Relaxed surfaces of Sr2NaHf4Zn12 (R3m)

Miller indices refer to the conventional cell with roughly a = 4.3 Å, c = 71.7 Å. A slab's termination, or an adsorbate's site, needn't be the most stable one. Unless it was free, the lattice is the bulk crystal's, which may come from another functional.

A (0001) slab (4 Hf, 1 Na, 2 Sr and 12 Zn atoms), relaxed in r2SCAN+rVV10 with the first 11 atoms held:
19
Lattice="4.336 0 0 -2.168 3.7551 0 0 0 35.7706" pbc="T T F"
Zn 2.168 1.252 12.589
Zn 0 2.503 12.587
Hf 0 0 14.158
Zn 2.168 1.252 15.433
Zn 0 2.503 15.435
Sr 0 0 17.76
Zn 2.168 1.252 20.094
Zn 0 2.503 20.094
Hf 0 0 21.363
Zn 2.168 1.252 22.942
Zn 0 2.503 22.941
Na 0 0 7.777
Zn 2.168 1.252 9.723
Zn 0 2.503 9.723
Hf 0 0 10.985
Hf 0 0 24.521
Zn 2.168 1.252 25.814
Zn 0 2.503 25.814
Sr 0 0 28.07

A (11-20) slab (20 Hf, 5 Na, 10 Sr and 60 Zn atoms), relaxed in r2SCAN+rVV10:
95
Lattice="7.5102 0 0 2.5034 23.7867 0 0 0 24.072" pbc="T T F"
Sr 0.002 0.01 7.291
Sr 7.468 9.912 7.316
Zn 2.485 2.474 7.62
Zn 4.99 2.467 7.623
Zn 2.469 7.764 7.588
Zn 4.973 7.752 7.587
Zn 4.99 18.706 7.645
Zn 7.581 18.702 7.649
Zn 5.022 21.358 7.623
Zn 7.538 21.352 7.623
Zn 2.436 5.126 7.651
Zn 5.022 5.116 7.65
Na 2.482 13.868 7.739
Zn 5.04 16.101 7.685
Zn 7.537 16.103 7.683
Hf 7.489 3.662 7.828
Hf 7.479 6.563 7.847
Hf 2.533 17.26 7.847
Hf 2.528 20.145 7.826
Sr 3.756 0.01 9.617
Sr 3.706 10.171 9.648
Na 6.332 13.749 9.697
Zn 1.23 2.25 9.862
Zn 6.243 2.248 9.862
Hf 3.732 3.575 9.881
Zn 1.235 5.116 9.926
Zn 6.221 5.111 9.925
Hf 3.725 6.679 9.894
Zn 1.217 7.983 9.865
Zn 6.226 8 9.861
Zn 3.786 15.76 9.867
Zn 8.795 15.778 9.873
Zn 3.797 18.68 9.92
Zn 8.776 18.68 9.922
Hf 6.282 20.225 9.864
Zn 3.772 21.543 9.869
Zn 8.786 21.543 9.869
Hf 6.287 17.095 9.95
Sr 0.001 -0.002 12.036
Zn 2.499 2.226 12.036
Zn 4.971 2.225 12.036
Hf 7.486 3.561 12.036
Zn 2.484 5.118 12.036
Zn 4.971 5.124 12.036
Hf 7.477 6.678 12.036
Zn 4.966 8.049 12.036
Zn 2.477 8.065 12.036
Sr 7.461 10.257 12.036
Na 2.586 13.687 12.036
Zn 5.048 15.68 12.036
Zn 7.539 15.682 12.036
Hf 2.541 17.065 12.036
Zn 5.043 18.701 12.036
Zn 7.53 18.699 12.036
Hf 2.529 20.207 12.036
Zn 5.044 21.565 12.036
Zn 7.515 21.562 12.036
Zn 1.235 5.116 14.146
Zn 6.221 5.111 14.147
Hf 6.287 17.095 14.122
Zn 1.23 2.25 14.21
Zn 6.243 2.248 14.21
Hf 3.732 3.575 14.191
Hf 3.725 6.679 14.178
Zn 1.217 7.983 14.207
Zn 6.226 8 14.211
Zn 3.786 15.76 14.205
Zn 8.795 15.778 14.199
Zn 3.797 18.68 14.152
Zn 8.776 18.68 14.15
Hf 6.282 20.225 14.209
Zn 3.772 21.543 14.203
Zn 8.786 21.543 14.203
Sr 3.706 10.171 14.424
Na 6.332 13.749 14.375
Sr 3.756 0.01 14.455
Hf 7.489 3.662 16.244
Hf 7.479 6.563 16.225
Hf 2.533 17.26 16.225
Hf 2.528 20.145 16.246
Na 2.482 13.868 16.333
Zn 4.99 2.467 16.449
Zn 2.436 5.126 16.421
Zn 5.022 5.116 16.422
Zn 5.04 16.101 16.387
Zn 7.537 16.103 16.389
Zn 4.99 18.706 16.427
Zn 7.581 18.702 16.423
Zn 5.022 21.358 16.449
Zn 7.538 21.352 16.449
Zn 2.485 2.474 16.452
Zn 2.469 7.764 16.484
Zn 4.973 7.752 16.485
Sr 0.002 0.01 16.781
Sr 7.468 9.912 16.756

A (11-26) slab (20 Hf, 5 Na, 10 Sr and 60 Zn atoms), relaxed in r2SCAN+rVV10 with the first 39 atoms held:
95
Lattice="7.5102 0 0 2.5034 24.1787 0 0 0 27.5845" pbc="T T F"
Sr 6.258 21.453 11.637
Na 2.503 11.167 11.966
Zn 3.755 23.749 12.056
Zn 8.762 23.749 12.055
Hf 3.755 0.819 12.283
Zn 5.007 13.156 12.328
Zn 7.51 13.163 12.329
Zn 1.252 2.373 12.566
Zn 6.258 2.372 12.566
Hf 2.503 14.404 12.556
Hf 3.755 3.922 12.849
Zn 5.007 15.975 12.842
Zn 7.51 15.978 12.843
Zn 1.252 5.179 13.078
Zn 6.258 5.189 13.08
Hf 2.503 17.521 13.124
Zn 5.007 18.777 13.353
Zn 7.51 18.776 13.353
Sr 3.755 7.418 13.486
Sr 2.503 21.065 13.77
Na 6.258 10.779 14.099
Zn 5.007 23.36 14.188
Zn 7.51 23.361 14.188
Hf 7.51 0.431 14.416
Zn 3.755 12.774 14.462
Zn 8.762 12.767 14.461
Zn 2.503 1.983 14.699
Zn 5.007 1.984 14.699
Hf 6.258 14.015 14.688
Hf 7.51 3.533 14.982
Zn 3.755 15.589 14.975
Zn 8.762 15.586 14.975
Zn 2.503 4.8 15.212
Zn 5.007 4.79 15.211
Hf 6.258 17.132 15.257
Zn 3.755 18.387 15.485
Zn 8.762 18.388 15.486
Sr 7.51 7.029 15.619
Sr 6.258 20.676 15.903
Na 2.494 12.276 7.55
Zn 4.998 14.273 8.065
Zn 7.513 14.27 8.065
Hf 2.5 15.407 8.442
Zn 4.957 16.86 8.537
Zn 7.555 16.862 8.537
Hf 2.501 18.244 8.983
Zn 5.002 19.488 9.036
Zn 7.513 19.491 9.038
Sr 2.503 21.941 9.164
Na 6.232 11.687 9.826
Zn 2.502 0.119 9.887
Zn 5.012 0.121 9.887
Zn 3.749 13.573 10.177
Zn 8.763 13.561 10.175
Hf 7.513 1.294 10.26
Zn 2.468 2.765 10.359
Zn 5.045 2.761 10.359
Hf 6.257 14.866 10.457
Hf 7.51 4.165 10.799
Zn 2.499 5.403 10.815
Zn 5.008 5.39 10.808
Zn 3.764 16.4 10.766
Zn 8.751 16.402 10.766
Sr 7.502 7.583 11.002
Hf 6.258 17.917 10.987
Zn 3.747 19.231 11.246
Zn 8.769 19.233 11.247
Na 2.575 10.46 16.292
Zn 3.748 22.91 16.302
Zn 8.769 22.909 16.302
Hf 3.756 0.053 16.555
Zn 5.005 12.617 16.699
Zn 7.52 12.599 16.686
Zn 1.258 1.566 16.764
Zn 6.252 1.567 16.765
Hf 2.504 13.818 16.762
Hf 3.753 3.093 17.097
Zn 4.965 15.221 17.192
Zn 7.55 15.213 17.19
Hf 2.501 16.673 17.285
Zn 1.249 4.399 17.365
Zn 6.259 4.409 17.368
Zn 4.999 17.857 17.65
Zn 7.514 17.856 17.65
Sr 3.745 6.444 17.942
Sr 2.503 20.215 18.372
Zn 5.005 22.677 18.516
Zn 7.511 22.676 18.516
Hf 2.502 23.914 18.566
Zn 2.457 1.14 19
Zn 5.051 1.141 19.002
Hf 7.51 2.602 19.067
Zn 2.505 3.72 19.56
Zn 5.006 3.727 19.559
Sr 7.519 5.664 20.285

A (11-23) slab (20 Hf, 5 Na, 10 Sr and 60 Zn atoms), relaxed in r2SCAN+rVV10 with the first 37 atoms held:
95
Lattice="7.5102 0 0 -1.2517 23.8853 0 0 0 25.8852" pbc="T T F"
Zn 2.503 1.533 10.984
Zn 5.007 1.533 10.984
Hf 0 2.797 11.099
Zn 2.503 4.368 11.242
Zn 5.007 4.37 11.243
Hf 0 5.938 11.386
Zn 2.503 7.22 11.502
Zn 5.007 7.21 11.501
Sr 0 9.477 11.708
Na 2.503 12.879 12.018
Zn 0 14.899 12.202
Zn 5.007 14.892 12.202
Hf 2.503 16.155 12.317
Zn 0 17.748 12.462
Zn 5.007 17.745 12.462
Hf 2.503 19.311 12.604
Zn 0 20.58 12.72
Zn 5.007 20.582 12.72
Sr 2.503 22.897 12.931
Zn 1.252 1.337 13.143
Zn 6.258 1.336 13.143
Hf 3.755 2.601 13.258
Zn 1.252 4.173 13.402
Zn 6.258 4.172 13.401
Hf 3.755 5.741 13.545
Zn 1.252 7.014 13.661
Zn 6.258 7.024 13.661
Sr 3.755 9.28 13.867
Na 6.258 12.682 14.177
Zn 1.252 14.695 14.361
Zn 3.755 14.702 14.361
Hf 6.258 15.958 14.476
Zn 1.252 17.549 14.621
Zn 3.755 17.551 14.621
Hf 6.258 19.114 14.763
Zn 1.252 20.385 14.879
Zn 3.755 20.384 14.879
Na 2.449 13.504 7.66
Zn -0.006 15.637 7.866
Zn 4.994 15.612 7.873
Hf 2.498 16.782 8.133
Zn 0.047 18.245 8.092
Zn 4.958 18.234 8.092
Sr 2.504 23.361 8.242
Zn 0.006 20.891 8.336
Zn 5.005 20.888 8.333
Hf 2.505 19.658 8.414
Zn 1.257 1.91 8.762
Zn 6.256 1.909 8.76
Hf 3.757 3.093 9.044
Zn 1.291 4.565 9.008
Zn 6.222 4.57 9.008
Zn 1.252 7.22 9.225
Zn 6.256 7.234 9.231
Sr 3.742 9.411 9.212
Hf 3.756 6.002 9.323
Na 6.218 13.15 9.814
Zn 1.244 15.112 10.03
Zn 3.744 15.107 10.029
Hf 6.251 16.426 10.191
Zn 1.24 17.987 10.355
Zn 3.763 17.985 10.356
Hf 6.258 19.521 10.44
Zn 3.751 20.85 10.576
Zn 1.257 20.851 10.576
Sr 6.259 23.138 10.564
Zn 2.509 1.08 15.296
Zn 5.002 1.079 15.297
Sr 6.258 22.681 15.304
Hf -0.001 2.416 15.419
Zn 2.496 3.952 15.498
Zn 5.012 3.952 15.499
Hf -0.003 5.498 15.693
Zn 2.5 6.809 15.834
Zn 5.002 6.814 15.835
Sr -0.003 8.947 16.227
Na 2.569 12.536 16.363
Zn 0.01 14.727 16.587
Zn 5.005 14.741 16.596
Hf 2.504 15.944 16.557
Hf 2.502 18.836 16.824
Zn 0.041 17.372 16.86
Zn 4.964 17.378 16.863
Zn 0.005 20.032 17.096
Zn 5 20.032 17.097
Zn 1.254 1.073 17.539
Zn 6.258 1.078 17.542
Hf 3.756 2.296 17.454
Sr 2.504 22.466 17.615
Hf 3.751 5.195 17.71
Zn 1.295 3.732 17.764
Zn 6.211 3.741 17.767
Zn 1.243 6.358 18.083
Zn 6.249 6.376 18.079
Sr 3.72 8.447 18.54

A (11-29) slab (20 Hf, 5 Na, 10 Sr and 60 Zn atoms), relaxed in r2SCAN+rVV10 with the first 47 atoms held:
95
Lattice="7.5102 0 0 -1.2517 24.6599 0 0 0 29.1377" pbc="T T F"
Hf 3.755 1.368 12.136
Zn 0 10.619 12.417
Zn 5.007 10.612 12.416
Sr 6.258 18.938 12.445
Zn 1.252 2.6 12.472
Zn 6.258 2.61 12.475
Hf 2.503 11.835 12.75
Sr 3.755 4.795 13.073
Zn 1.252 21.189 13.06
Zn 3.755 21.189 13.06
Zn 0 13.379 13.172
Zn 5.007 13.376 13.171
Hf 6.258 22.414 13.395
Hf 2.503 14.892 13.586
Zn 1.252 23.936 13.811
Zn 3.755 23.937 13.811
Zn 0 16.122 13.922
Zn 5.007 16.123 13.923
Na 6.258 8.091 13.974
Hf 0 0.796 14.227
Zn 1.252 10.04 14.507
Zn 3.755 10.047 14.509
Sr 2.503 18.366 14.536
Zn 2.503 2.038 14.566
Zn 5.007 2.028 14.564
Hf 6.258 11.264 14.841
Sr 0 4.224 15.164
Zn 0 20.618 15.151
Zn 5.007 20.617 15.151
Zn 1.252 12.804 15.263
Zn 3.755 12.807 15.263
Hf 2.503 21.842 15.486
Hf 6.258 14.32 15.677
Zn 0 23.365 15.903
Zn 5.007 23.364 15.902
Zn 1.252 15.551 16.014
Zn 3.755 15.55 16.013
Na 2.503 7.519 16.065
Hf 3.755 0.224 16.318
Zn 0 9.475 16.6
Zn 5.007 9.469 16.598
Sr 6.258 17.794 16.627
Zn 1.252 1.456 16.655
Zn 6.258 1.466 16.658
Hf 2.503 10.692 16.933
Zn 1.252 20.046 17.243
Zn 3.755 20.046 17.243
Na 2.5 10.275 7.459
Zn 0.006 12.111 8.247
Zn 4.998 12.108 8.248
Hf 2.503 13.206 8.739
Zn 0.046 14.645 8.966
Zn 4.959 14.643 8.964
Hf 2.503 15.986 9.532
Zn 0.001 17.219 9.695
Zn 5.006 17.218 9.694
Na 6.248 9.41 9.753
Sr 2.504 19.668 10.047
Zn 1.253 11.216 10.298
Zn 3.749 11.212 10.299
Hf 6.257 12.478 10.686
Zn 0.011 21.999 10.958
Zn 4.996 21.998 10.957
Zn 1.242 13.983 11.143
Zn 3.764 13.986 11.144
Hf 2.504 23.132 11.434
Hf 6.258 15.465 11.496
Zn 0.044 24.609 11.675
Zn 4.962 24.609 11.673
Na 2.459 8.696 11.925
Zn 1.259 16.765 11.869
Zn 3.747 16.766 11.869
Sr 3.752 3.589 17.327
Zn 0.049 12.128 17.395
Zn 4.958 12.128 17.393
Hf 2.503 13.595 17.641
Hf 6.259 21.295 17.59
Zn 1.248 22.778 17.933
Zn 3.759 22.775 17.933
Zn 0.016 14.741 18.11
Zn 4.99 14.742 18.11
Hf 6.258 24.258 18.396
Zn 2.505 0.865 18.778
Zn 5.008 0.871 18.779
Sr 2.504 17.097 19.01
Zn -0.002 19.549 19.405
Zn 5.007 19.548 19.405
Sr 0.008 2.82 19.557
Hf 2.503 20.779 19.588
Zn 0.044 22.14 20.121
Zn 4.964 22.14 20.122
Hf 2.506 23.588 20.323
Zn 0.001 24.651 20.912
Zn 5.009 24.653 20.911
Sr 3.756 1.863 21.796

A (11-26) slab (20 Hf, 5 Na, 10 Sr and 60 Zn atoms), relaxed in r2SCAN+rVV10 with the first 35 atoms held:
95
Lattice="7.5102 0 0 2.5034 24.1787 0 0 0 25.7804" pbc="T T F"
Hf 3.755 6.255 11.045
Zn 5.007 18.308 11.038
Zn 7.51 18.31 11.038
Zn 1.252 7.512 11.274
Zn 6.258 7.522 11.276
Hf 2.503 19.854 11.32
Zn 5.007 21.11 11.549
Zn 7.51 21.108 11.548
Sr 3.755 9.751 11.682
Sr 2.503 23.397 11.966
Na 6.258 13.111 12.294
Zn 2.503 1.514 12.384
Zn 5.007 1.515 12.384
Hf 7.51 2.763 12.612
Zn 3.755 15.107 12.658
Zn 8.762 15.1 12.657
Zn 2.503 4.315 12.895
Zn 5.007 4.317 12.895
Hf 6.258 16.348 12.884
Hf 7.51 5.866 13.177
Zn 3.755 17.922 13.171
Zn 8.762 17.919 13.171
Zn 2.503 7.133 13.408
Zn 5.007 7.123 13.407
Hf 6.258 19.465 13.453
Zn 3.755 20.719 13.681
Zn 8.762 20.721 13.682
Sr 7.51 9.362 13.815
Sr 6.258 23.008 14.099
Na 2.503 12.723 14.427
Zn 1.252 1.126 14.517
Zn 6.258 1.126 14.517
Hf 3.755 2.375 14.745
Zn 5.007 14.711 14.79
Zn 7.51 14.718 14.791
Sr 7.512 0.06 7.639
Na 6.207 14.151 8.001
Zn 2.505 2.459 8.068
Zn 5.009 2.46 8.069
Zn 3.75 16.292 8.391
Zn 8.751 16.267 8.394
Hf 7.513 3.618 8.481
Zn 2.463 5.09 8.577
Zn 5.052 5.084 8.577
Hf 6.255 17.385 8.722
Zn 3.795 18.878 8.857
Zn 8.723 18.866 8.856
Hf 7.511 6.479 9.02
Zn 2.499 7.726 9.008
Zn 5.009 7.712 9.001
Sr 7.497 9.892 9.185
Hf 6.261 20.239 9.274
Zn 3.757 21.545 9.326
Zn 8.764 21.543 9.324
Sr 6.26 23.828 9.651
Na 2.461 13.591 10.112
Zn 1.255 1.889 10.248
Zn 6.257 1.888 10.247
Hf 3.755 3.194 10.477
Zn 5.002 15.528 10.493
Zn 7.498 15.524 10.491
Zn 1.26 4.691 10.818
Zn 6.252 4.689 10.817
Hf 2.497 16.804 10.797
Zn 1.259 3.92 14.969
Zn 6.249 3.921 14.969
Hf 2.506 16.005 15.017
Hf 3.752 5.434 15.296
Zn 4.994 17.542 15.254
Zn 7.522 17.541 15.254
Zn 1.248 6.739 15.553
Zn 6.253 6.736 15.552
Hf 2.502 19.077 15.574
Zn 5.02 20.358 15.832
Zn 7.495 20.36 15.831
Sr 3.749 8.831 16.135
Sr 2.505 22.607 16.525
Na 6.323 12.355 16.565
Zn 2.499 0.89 16.738
Zn 5.013 0.884 16.734
Hf 7.51 2.121 16.799
Zn 3.754 14.491 16.973
Zn 8.77 14.504 16.981
Hf 6.258 15.728 17.049
Zn 2.461 3.525 17.212
Zn 5.045 3.515 17.208
Hf 7.505 4.971 17.277
Zn 3.806 17.084 17.502
Zn 8.71 17.09 17.504
Hf 6.258 18.541 17.549
Zn 2.495 6.119 17.752
Zn 4.995 6.103 17.754
Zn 3.756 19.652 17.927
Zn 8.758 19.656 17.927
Sr 7.476 8.139 18.39

A (11-23) slab (20 Hf, 5 Na, 10 Sr and 60 Zn atoms), relaxed in r2SCAN+rVV10 with the first 35 atoms held:
95
Lattice="7.5102 0 0 -1.2517 23.8853 0 0 0 26.0118" pbc="T T F"
Zn 2.503 4.762 11.059
Zn 5.007 4.763 11.059
Hf 0 6.332 11.202
Zn 2.503 7.614 11.319
Zn 5.007 7.604 11.318
Sr 0 9.87 11.525
Na 2.503 13.272 11.835
Zn 0 15.292 12.019
Zn 5.007 15.285 12.018
Hf 2.503 16.549 12.133
Zn 0 18.142 12.278
Zn 5.007 18.139 12.278
Hf 2.503 19.704 12.421
Zn 0 20.974 12.537
Zn 5.007 20.975 12.537
Sr 2.503 23.291 12.748
Zn 1.252 1.73 12.96
Zn 6.258 1.73 12.96
Hf 3.755 2.994 13.075
Zn 1.252 4.567 13.218
Zn 6.258 4.565 13.218
Hf 3.755 6.135 13.361
Zn 1.252 7.407 13.477
Zn 6.258 7.417 13.478
Sr 3.755 9.674 13.684
Na 6.258 13.076 13.994
Zn 1.252 15.089 14.177
Zn 3.755 15.095 14.178
Hf 6.258 16.352 14.292
Zn 1.252 17.942 14.437
Zn 3.755 17.945 14.437
Hf 6.258 19.507 14.58
Zn 1.252 20.779 14.696
Zn 3.755 20.777 14.696
Sr 6.258 23.094 14.907
Zn -0.006 16.075 7.702
Zn 5.006 16.063 7.706
Zn 0.053 18.659 7.896
Zn 4.957 18.653 7.899
Hf 2.503 17.181 7.975
Sr 2.505 23.765 8.047
Zn 0.003 21.297 8.148
Zn 5.007 21.296 8.147
Hf 2.505 20.066 8.232
Zn 1.256 2.326 8.578
Zn 6.261 2.327 8.577
Zn 1.295 4.978 8.82
Zn 6.221 4.99 8.823
Hf 3.759 3.502 8.856
Zn 1.247 7.632 9.045
Sr 3.719 9.819 9.027
Hf 3.756 6.413 9.139
Zn 6.252 7.661 9.055
Na 6.245 13.556 9.629
Zn 1.261 15.493 9.832
Zn 3.74 15.492 9.833
Hf 6.257 16.804 10.023
Zn 1.24 18.377 10.169
Zn 3.767 18.373 10.17
Hf 6.259 19.917 10.25
Zn 1.254 21.238 10.392
Zn 3.754 21.237 10.392
Sr 6.259 23.548 10.352
Zn 2.51 1.908 10.778
Zn 5.003 1.911 10.78
Hf 0 3.234 10.917
Zn 2.51 1.472 15.108
Zn 4.999 1.475 15.108
Hf -0.001 2.813 15.234
Zn 2.497 4.344 15.317
Zn 5.012 4.346 15.317
Hf 0 5.889 15.511
Zn 2.503 7.216 15.655
Zn 5.005 7.194 15.651
Sr -0.016 9.345 16.068
Na 2.53 12.924 16.294
Zn -0.002 15.011 16.413
Zn 5 15.053 16.424
Hf 2.496 16.286 16.361
Hf 2.497 19.197 16.642
Zn 0.037 17.715 16.66
Zn 4.958 17.726 16.665
Zn 0.006 20.405 16.901
Zn 4.992 20.402 16.901
Zn 1.252 1.447 17.333
Zn 6.257 1.448 17.334
Hf 3.754 2.683 17.27
Sr 2.502 22.847 17.391
Hf 3.754 5.583 17.53
Zn 1.296 4.12 17.582
Zn 6.213 4.121 17.581
Zn 1.251 6.755 17.895
Zn 6.256 6.752 17.899
Na 6.169 12.915 18.132
Sr 3.759 8.871 18.355

A (10-11) slab (12 Hf, 3 Na, 6 Sr and 36 Zn atoms), relaxed in r2SCAN+rVV10 with the first 19 atoms held:
57
Lattice="4.336 0 0 -2.168 23.8196 0 0 0 26.2444" pbc="T T F"
Zn 0 8.151 11.45
Zn 0 5.303 11.6
Zn 0 2.458 11.749
Zn 2.168 21.624 11.994
Zn 2.168 18.784 12.144
Zn 2.168 15.926 12.294
Sr 2.168 10.49 12.58
Hf 2.168 6.941 12.767
Hf 2.168 3.792 12.933
Sr 2.168 0.193 13.122
Hf 0 20.416 13.311
Hf 0 17.252 13.478
Na 0 13.967 13.651
Zn 0 8.293 13.949
Zn 0 5.433 14.1
Zn 0 2.59 14.249
Zn 2.168 21.757 14.494
Zn 2.168 18.912 14.644
Zn 2.168 16.051 14.794
Zn 2.168 7.635 7.596
Zn 2.168 5.068 7.832
Zn 2.168 2.482 7.909
Zn 0 21.188 8.18
Zn 0 18.594 8.389
Zn 0 15.985 8.499
Sr 0 10.06 8.666
Hf 0 6.626 8.989
Sr 2.168 23.799 9.09
Hf 0 3.654 9.165
Hf 2.168 20.146 9.541
Hf 2.168 17.181 9.75
Na 2.168 13.821 9.862
Zn 2.168 8.065 10.193
Zn 2.168 5.223 10.397
Zn 2.168 2.361 10.501
Zn 0 21.576 10.744
Zn 0 18.748 10.937
Zn 0 15.853 11.055
Zn 2.168 8.308 15.21
Zn 2.168 5.48 15.306
Zn 2.168 2.627 15.5
Zn 0 21.842 15.74
Zn 0 19.007 15.848
Zn 0 16.117 16.036
Sr 0 10.477 16.544
Hf 0 7.019 16.558
Hf 0 4.045 16.693
Hf 2.168 20.55 17.087
Sr 0 0.405 17.155
Hf 2.168 17.581 17.187
Na 2.168 14.278 17.414
Zn 2.168 8.164 17.842
Zn 2.168 5.592 17.873
Zn 2.168 3.014 18.068
Zn 0 21.727 18.334
Zn 0 19.133 18.399
Zn 0 16.541 18.564

A (01-15) slab (12 Hf, 3 Na, 6 Sr and 36 Zn atoms), relaxed in r2SCAN+rVV10 with the first 27 atoms held:
57
Lattice="4.336 0 0 2.168 24.5963 0 0 0 29.1747" pbc="T T F"
Na 4.336 11.997 12.026
Zn 2.168 17.044 12.06
Hf 4.336 4.62 12.674
Zn 2.168 0.024 12.759
Zn 2.168 19.794 12.783
Hf 4.336 15.178 12.863
Zn 2.168 2.777 13.483
Sr 4.336 8.056 13.578
Hf 4.336 18.243 13.669
Zn 2.168 13.633 13.751
Zn 2.168 24.302 13.969
Zn 2.168 5.547 14.212
Zn 2.168 16.404 14.48
Sr 4.336 21.726 14.586
Zn 4.336 2.46 14.694
Zn 4.336 13.321 14.963
Zn 2.168 19.159 15.205
Zn 4.336 5.218 15.42
Hf 2.168 0.614 15.503
Na 2.168 11.042 15.657
Zn 4.336 16.089 15.691
Hf 2.168 3.665 16.305
Zn 4.336 18.839 16.415
Zn 2.168 23.664 16.39
Hf 2.168 14.223 16.495
Zn 4.336 1.822 17.115
Sr 2.168 7.101 17.209
Zn 4.336 15.594 7.716
Na 2.168 13.288 8.15
Zn 4.336 18.06 8.448
Zn 4.336 20.585 9.042
Hf 2.168 16.274 9.3
Hf 2.168 19.166 10
Zn 4.336 14.596 10.104
Zn 2.168 0.983 10.342
Sr 2.168 22.795 10.704
Zn 4.336 17.384 10.906
Zn 2.168 3.495 11.047
Zn 2.168 14.255 11.301
Zn 2.168 6.028 11.65
Zn 4.336 20.148 11.592
Hf 4.336 1.698 11.885
Hf 2.168 17.147 17.288
Zn 4.336 12.816 17.5
Zn 4.336 23.297 17.582
Zn 4.336 4.588 17.892
Zn 4.336 15.368 18.12
Zn 2.168 1.479 18.272
Sr 2.168 20.663 18.466
Zn 4.336 17.885 18.823
Zn 2.168 4.227 19.076
Hf 2.168 24.283 19.16
Hf 4.336 2.557 19.944
Zn 4.336 22.866 20.13
Zn 2.168 0.78 20.754
Sr 4.336 5.77 21.004
Zn 2.168 3.228 21.529

A (01-12) slab (12 Hf, 3 Na, 6 Sr and 36 Zn atoms), relaxed in r2SCAN+rVV10 with the first 23 atoms held:
57
Lattice="4.336 0 0 0 23.9181 0 0 0 27.0413" pbc="T T F"
Zn 2.168 15.271 11.434
Zn 0 4.625 11.573
Zn 2.168 18.117 11.734
Zn 0 7.473 11.872
Zn 2.168 20.945 12.032
Zn 2.168 1.662 12.519
Na 0 13.123 12.467
Zn 2.168 4.495 12.818
Hf 0 16.395 12.811
Zn 2.168 7.331 13.116
Hf 0 19.546 13.143
Sr 0 23.128 13.52
Hf 0 2.794 13.897
Zn 2.168 15.003 13.923
Hf 0 5.93 14.227
Zn 2.168 17.852 14.223
Zn 2.168 20.685 14.521
Sr 0 9.464 14.599
Zn 2.168 1.4 15.009
Zn 0 14.878 15.169
Zn 2.168 4.232 15.307
Zn 0 17.724 15.468
Zn 2.168 7.08 15.607
Zn 0 15.986 7.691
Zn 0 18.548 8.004
Zn 0 21.133 8.204
Na 2.168 13.693 8.604
Zn 0 2.3 8.726
Zn 0 4.869 9.034
Hf 2.168 16.925 9.136
Zn 0 7.436 9.234
Hf 2.168 19.885 9.377
Sr 2.168 23.562 9.512
Hf 2.168 3.258 10.149
Zn 0 15.383 10.191
Hf 2.168 6.224 10.451
Zn 0 18.277 10.54
Sr 2.168 9.686 10.638
Zn 0 21.105 10.794
Zn 0 1.777 11.268
Zn 0 20.557 15.769
Zn 0 1.239 16.251
Na 2.168 12.784 16.407
Zn 0 4.088 16.504
Hf 2.168 16.123 16.535
Zn 0 6.913 16.853
Hf 2.168 19.075 16.901
Sr 2.168 22.705 17.529
Hf 2.168 2.46 17.652
Zn 0 14.885 17.745
Hf 2.168 5.418 17.986
Zn 0 17.472 17.993
Zn 0 20.049 18.31
Sr 2.168 8.817 18.461
Zn 0 1.226 18.846
Zn 0 3.804 19.056
Zn 0 6.36 19.424
